Relaxed structures: P63/mmc Zr3Al3C5(0001) on P63mc ZnO(0001)A

4 cells of Zr3Al3C5(0001) on 4 of ZnO(0001)A, with [2-1-10] along [11-20]; the film is strained by −3.4% and −3.4% in the plane and +2.0% along its normal. The learned potential PET-MAD placed the film on the substrate, for up to three pairs of terminations. DFT then relaxed up to 6 Å on each side of the interface, with the rest of the substrate held and the rest of the film rigid, and the same atoms of each slab alone.

The interface (12 Al, 20 C, 36 O, 36 Zn and 12 Zr atoms), relaxed in r2SCAN+rVV10:
116
Lattice="6.4641 0 0 -3.232 5.5981 0 0 0 50.4" pbc="T T F"
Zn -1.612 2.805 7.231
O 1.618 0.936 8.147
O 4.848 1.049 8.063
O -0.094 3.686 8.065
O 3.323 3.683 8.067
Zn 1.617 4.669 8.468
Zn 0.112 1.801 8.839
Zn 3.119 1.805 8.837
Zn -1.618 4.797 8.842
O 1.617 4.664 10.542
O -0.005 1.868 10.784
O 3.227 1.868 10.785
O -1.617 4.663 10.786
Zn 4.846 0.889 11.332
Zn 0.038 3.752 11.334
Zn 3.193 3.752 11.335
Zn 1.614 0.933 11.377
O 1.616 0.933 13.319
O 4.848 0.933 13.319
O 0 3.732 13.319
O 3.232 3.732 13.319
Zn 0 1.866 13.944
Zn 3.232 1.866 13.944
Zn -1.616 4.665 13.944
Zn 1.616 4.665 13.944
O 0 1.866 15.92
O 3.232 1.866 15.92
O -1.616 4.665 15.92
O 1.616 4.665 15.92
Zn 1.616 0.933 16.545
Zn 4.848 0.933 16.545
Zn 0 3.732 16.545
Zn 3.232 3.732 16.545
O 1.616 0.933 18.521
O 4.848 0.933 18.521
O 0 3.732 18.521
O 3.232 3.732 18.521
Zn 0 1.866 19.146
Zn 3.232 1.866 19.146
Zn -1.616 4.665 19.146
Zn 1.616 4.665 19.146
O 0 1.866 21.122
O 3.232 1.866 21.122
O -1.616 4.665 21.122
O 1.616 4.665 21.122
Zn 1.616 0.933 21.747
Zn 4.848 0.933 21.747
Zn 0 3.732 21.747
Zn 3.232 3.732 21.747
O 1.616 0.933 23.723
O 4.848 0.933 23.723
O 0 3.732 23.723
O 3.232 3.732 23.723
Zn 0 1.866 24.348
Zn 3.232 1.866 24.348
Zn -1.616 4.665 24.348
Zn 1.616 4.665 24.348
O 1.613 4.663 26.32
O -0.028 1.881 26.433
O 3.255 1.88 26.435
O -1.617 4.634 26.432
Zn 1.612 0.931 26.703
Zn 4.847 0.862 26.953
Zn 0.058 3.767 26.959
Zn 3.171 3.767 26.954
Zn -0.055 1.888 29.006
Zn 3.269 1.89 28.998
Zn -1.625 4.61 29.015
O 4.838 0.808 29.097
O 1.608 0.931 29.11
O 0.097 3.79 29.096
O 3.117 3.79 29.097
Al 4.838 0.844 30.949
Al 0.067 3.772 30.949
Al 3.147 3.771 30.949
Al 1.607 0.931 31.012
C -0.021 1.87 31.596
C 3.236 1.87 31.597
C -1.624 4.647 31.593
C 1.608 4.662 31.775
Zr 4.839 2.796 33.217
Zr 1.607 2.802 33.268
Zr -0.004 5.592 33.268
Zr 3.218 5.592 33.267
C 1.606 0.931 34.543
C 4.837 0.935 34.533
C -0.014 3.728 34.534
C 3.225 3.728 34.534
Zr -0.012 1.865 35.944
Zr 3.224 1.865 35.943
Zr -1.626 4.66 35.943
Zr 1.606 4.662 35.949
C 1.603 2.798 37.353
C 4.835 2.798 37.353
C -0.013 5.597 37.353
C 3.219 5.597 37.353
Zr 1.603 0.932 38.637
Zr 4.835 0.932 38.637
Zr -0.013 3.732 38.637
Zr 3.219 3.732 38.637
C -0.012 1.867 40.081
C 3.22 1.867 40.081
C -1.628 4.666 40.081
C 1.604 4.666 40.081
Al 3.22 0.001 40.987
Al 6.452 0.001 40.987
Al 1.604 2.8 40.987
Al 4.836 2.8 40.987
C 1.6 2.796 42.949
C 4.832 2.796 42.949
C -0.016 5.595 42.949
C 3.216 5.595 42.949
Al -0.017 1.864 43.211
Al 3.215 1.864 43.211
Al -1.633 4.663 43.211
Al 1.599 4.663 43.211

The strained slab of P63/mmc Zr3Al3C5(0001) alone (12 Al, 20 C and 12 Zr atoms), relaxed in r2SCAN+rVV10:
44
Lattice="6.4641 0 0 -3.232 5.5981 0 0 0 25.6" pbc="T T F"
Al 1.603 0.932 6.665
Al 4.836 0.932 6.664
Al -0.013 3.731 6.664
Al 3.219 3.731 6.664
C -0.013 1.865 7.325
C 3.219 1.865 7.323
C -1.629 4.665 7.323
C 1.603 4.664 7.323
Zr 1.606 2.797 8.96
Zr 4.838 2.796 8.96
Zr -0.01 5.596 8.96
Zr 3.222 5.596 8.96
C 1.606 0.93 10.244
C 4.838 0.93 10.244
C -0.01 3.729 10.244
C 3.222 3.729 10.244
Zr -0.01 1.864 11.648
Zr 3.222 1.864 11.648
Zr -1.626 4.663 11.648
Zr 1.606 4.663 11.648
C 1.607 2.796 13.059
C 4.839 2.796 13.059
C -0.009 5.595 13.059
C 3.223 5.595 13.059
Zr 1.607 0.93 14.342
Zr 4.839 0.93 14.342
Zr -0.009 3.729 14.342
Zr 3.223 3.729 14.342
C -0.008 1.865 15.786
C 3.224 1.865 15.786
C -1.624 4.664 15.786
C 1.608 4.664 15.786
Al 1.608 2.798 16.692
Al 4.84 2.798 16.692
Al -0.008 5.597 16.692
Al 3.224 5.597 16.692
C 1.604 2.794 18.654
C 4.836 2.794 18.654
C -0.012 5.593 18.654
C 3.22 5.593 18.654
Al -0.012 1.861 18.916
Al 3.22 1.861 18.916
Al -1.628 4.66 18.916
Al 1.604 4.66 18.916

The interface (12 Al, 20 C, 36 O, 36 Zn and 12 Zr atoms), relaxed in r2SCAN+rVV10:
116
Lattice="6.4641 0 0 -3.232 5.5981 0 0 0 50.4" pbc="T T F"
Zn -1.612 2.805 7.107
O 4.848 1.049 7.94
O -0.094 3.686 7.942
O 3.323 3.683 7.944
O 1.618 0.936 8.024
Zn 1.617 4.669 8.345
Zn 0.112 1.801 8.716
Zn 3.119 1.805 8.714
Zn -1.618 4.797 8.719
O 1.617 4.664 10.419
O -0.005 1.868 10.661
O 3.227 1.868 10.662
O -1.617 4.663 10.662
Zn 4.846 0.889 11.209
Zn 0.038 3.752 11.211
Zn 3.193 3.752 11.212
Zn 1.614 0.933 11.254
O 1.616 0.933 13.196
O 4.848 0.933 13.196
O 0 3.732 13.196
O 3.232 3.732 13.196
Zn 0 1.866 13.821
Zn 3.232 1.866 13.821
Zn -1.616 4.665 13.821
Zn 1.616 4.665 13.821
O 0 1.866 15.797
O 3.232 1.866 15.797
O -1.616 4.665 15.797
O 1.616 4.665 15.797
Zn 1.616 0.933 16.422
Zn 4.848 0.933 16.422
Zn 0 3.732 16.422
Zn 3.232 3.732 16.422
O 1.616 0.933 18.398
O 4.848 0.933 18.398
O 0 3.732 18.398
O 3.232 3.732 18.398
Zn 0 1.866 19.023
Zn 3.232 1.866 19.023
Zn -1.616 4.665 19.023
Zn 1.616 4.665 19.023
O 0 1.866 20.999
O 3.232 1.866 20.999
O -1.616 4.665 20.999
O 1.616 4.665 20.999
Zn 1.616 0.933 21.624
Zn 4.848 0.933 21.624
Zn 0 3.732 21.624
Zn 3.232 3.732 21.624
O 1.616 0.933 23.6
O 4.848 0.933 23.6
O 0 3.732 23.6
O 3.232 3.732 23.6
Zn 0 1.866 24.225
Zn 3.232 1.866 24.225
Zn -1.616 4.665 24.225
Zn 1.616 4.665 24.225
O -0.049 1.893 26.2
O 3.279 1.893 26.2
O -1.617 4.61 26.2
O 1.615 4.665 26.198
Zn 1.615 0.933 26.527
Zn 4.847 0.891 26.9
Zn 0.035 3.753 26.9
Zn 3.196 3.753 26.9
O 1.615 0.933 28.462
O 4.847 0.924 28.881
O 0.007 3.736 28.881
O 3.223 3.736 28.882
Zn 0.09 1.813 29.181
Zn 3.14 1.813 29.181
Zn -1.617 4.77 29.181
Al 4.848 0.838 30.829
Al 0.081 3.778 30.83
Al 3.15 3.779 30.83
C -0.026 1.88 31.292
C 3.255 1.88 31.293
C -1.618 4.637 31.293
Al 1.615 0.933 31.421
C 1.614 4.665 31.447
Al -0.064 1.902 33.266
Al 3.291 1.903 33.266
Al -1.619 4.595 33.266
Al 1.613 4.666 33.324
C 1.614 0.934 34.057
C 4.845 0.944 34.2
C -0.012 3.728 34.2
C 3.238 3.728 34.2
Zr 3.227 0.002 35.607
Zr 6.459 0.002 35.607
Zr 1.611 2.801 35.607
Zr 4.843 2.801 35.641
C -0.005 1.868 36.948
C 3.227 1.868 36.948
C -1.621 4.667 36.948
C 1.611 4.667 36.948
Zr 1.611 0.935 38.36
Zr 4.843 0.935 38.36
Zr -0.005 3.734 38.36
Zr 3.227 3.734 38.36
C 3.226 0 39.776
C 6.458 0 39.776
C 1.61 2.799 39.776
C 4.842 2.799 39.776
Zr -0.007 1.868 41.032
Zr 3.225 1.868 41.032
Zr -1.623 4.667 41.032
Zr 1.609 4.667 41.032
C 1.614 0.933 42.794
C 4.846 0.933 42.794
C -0.002 3.732 42.794
C 3.23 3.732 42.794
Al 3.228 0.003 43.316
Al 6.46 0.003 43.316
Al 1.612 2.802 43.316
Al 4.845 2.802 43.316

The strained slab of P63/mmc Zr3Al3C5(0001) alone (12 Al, 20 C and 12 Zr atoms), relaxed in r2SCAN+rVV10:
44
Lattice="6.4641 0 0 -3.232 5.5981 0 0 0 25.6" pbc="T T F"
Al 1.612 0.933 6.682
Al 4.844 0.933 6.682
Al -0.004 3.732 6.682
Al 3.228 3.732 6.682
C -0.002 1.866 6.931
C 3.23 1.865 6.931
C -1.618 4.665 6.931
C 1.613 4.665 6.931
Al -0.001 1.867 8.898
Al 3.231 1.867 8.898
Al -1.617 4.666 8.898
Al 1.615 4.666 8.898
C 1.615 0.934 9.796
C 4.847 0.933 9.796
C -0.001 3.733 9.796
C 3.231 3.733 9.796
Zr 3.229 0.001 11.237
Zr 6.461 0.001 11.236
Zr 1.613 2.8 11.236
Zr 4.845 2.8 11.237
C -0.002 1.867 12.574
C 3.23 1.867 12.574
C -1.618 4.667 12.574
C 1.614 4.667 12.574
Zr 1.613 0.934 13.986
Zr 4.845 0.934 13.986
Zr -0.003 3.733 13.986
Zr 3.229 3.733 13.986
C 1.612 2.799 15.402
C 4.844 2.799 15.402
C -0.004 5.598 15.402
C 3.228 5.598 15.402
Zr -0.004 1.867 16.658
Zr 3.228 1.867 16.658
Zr -1.62 4.666 16.658
Zr 1.612 4.666 16.658
C 1.616 0.933 18.42
C 4.848 0.933 18.42
C 0 3.732 18.42
C 3.232 3.732 18.42
Al -0.001 0.002 18.942
Al 3.231 0.002 18.942
Al -1.617 2.801 18.942
Al 1.615 2.801 18.942

The interface (12 Al, 20 C, 36 O, 36 Zn and 12 Zr atoms), relaxed in r2SCAN+rVV10:
116
Lattice="6.4641 0 0 -3.232 5.5981 0 0 0 50.4" pbc="T T F"
O 1.612 0.902 6.986
O -0.032 3.749 6.991
O 3.259 3.75 6.989
Zn -1.618 4.667 7.495
Zn 0.236 2.005 7.567
Zn 2.99 2.005 7.564
Zn 1.613 4.393 7.557
O -0.012 1.861 9.507
O 3.242 1.861 9.503
O -1.617 4.666 9.544
O 1.615 4.678 9.5
Zn 1.615 0.912 10.143
Zn 4.846 0.931 10.146
Zn -0.019 3.743 10.142
Zn 3.249 3.742 10.141
O 1.616 0.933 12.113
O 4.848 0.933 12.113
O 0 3.732 12.113
O 3.232 3.732 12.113
Zn 0 1.866 12.738
Zn 3.232 1.866 12.738
Zn -1.616 4.665 12.738
Zn 1.616 4.665 12.738
O 0 1.866 14.714
O 3.232 1.866 14.714
O -1.616 4.665 14.714
O 1.616 4.665 14.714
Zn 1.616 0.933 15.339
Zn 4.848 0.933 15.339
Zn 0 3.732 15.339
Zn 3.232 3.732 15.339
O 1.616 0.933 17.314
O 4.848 0.933 17.314
O 0 3.732 17.314
O 3.232 3.732 17.314
Zn 0 1.866 17.94
Zn 3.232 1.866 17.94
Zn -1.616 4.665 17.94
Zn 1.616 4.665 17.94
O 0 1.866 19.915
O 3.232 1.866 19.915
O -1.616 4.665 19.915
O 1.616 4.665 19.915
Zn 1.616 0.933 20.541
Zn 4.848 0.933 20.541
Zn 0 3.732 20.541
Zn 3.232 3.732 20.541
O 1.616 0.933 22.516
O 4.848 0.933 22.516
O 0 3.732 22.516
O 3.232 3.732 22.516
Zn 0 1.866 23.142
Zn 3.232 1.866 23.142
Zn -1.616 4.665 23.142
Zn 1.616 4.665 23.142
O -0.009 1.815 25.137
O 3.181 1.911 25.1
O 1.621 4.644 25.15
O -1.581 4.67 25.104
Zn 4.77 0.947 25.662
Zn -0.013 3.689 25.7
Zn 1.64 0.91 25.791
Zn 3.292 3.749 25.761
O 4.596 0.941 27.635
O 0.012 3.616 27.711
O 3.348 3.865 27.744
O 1.625 0.886 27.762
Zn 1.616 4.654 27.976
Zn -0.113 1.69 28.106
Zn 3.09 2.016 28.592
Zn -1.431 4.659 28.591
O -0.535 1.02 29.976
C -0.636 4.68 30.748
Al 4.405 0.143 30.955
Al 0.835 0.151 30.998
Al -0.591 2.631 31.017
Al 2.662 2.765 31.063
C 2.62 4.641 31.928
C 1.055 1.904 32.008
C 4.242 1.88 32.025
Zr 2.639 0.986 33.444
Zr 1.07 3.713 33.44
Zr 4.217 3.719 33.424
Zr 5.867 0.942 33.475
C 1.029 0 34.749
C -0.592 2.813 34.745
C 2.642 2.806 34.724
C 4.252 0.001 34.75
Zr -0.591 4.67 36.134
Zr 1.022 1.872 36.161
Zr 4.257 1.873 36.157
Zr 2.64 4.673 36.159
C 2.645 0.937 37.563
C 5.877 0.937 37.563
C 1.029 3.736 37.563
C 4.261 3.736 37.563
Zr 1.028 0.004 38.846
Zr 4.26 0.004 38.846
Zr -0.588 2.803 38.846
Zr 2.644 2.803 38.846
C 1.028 1.871 40.29
C 4.26 1.871 40.29
C -0.588 4.67 40.29
C 2.644 4.67 40.29
Al 2.643 0.939 41.196
Al 5.876 0.939 41.196
Al 1.027 3.738 41.196
Al 4.259 3.738 41.196
C 2.645 0.933 43.158
C 5.877 0.933 43.158
C 1.029 3.732 43.158
C 4.261 3.732 43.158
Al 1.028 1.866 43.42
Al 4.26 1.866 43.42
Al -0.588 4.665 43.42
Al 2.644 4.665 43.42
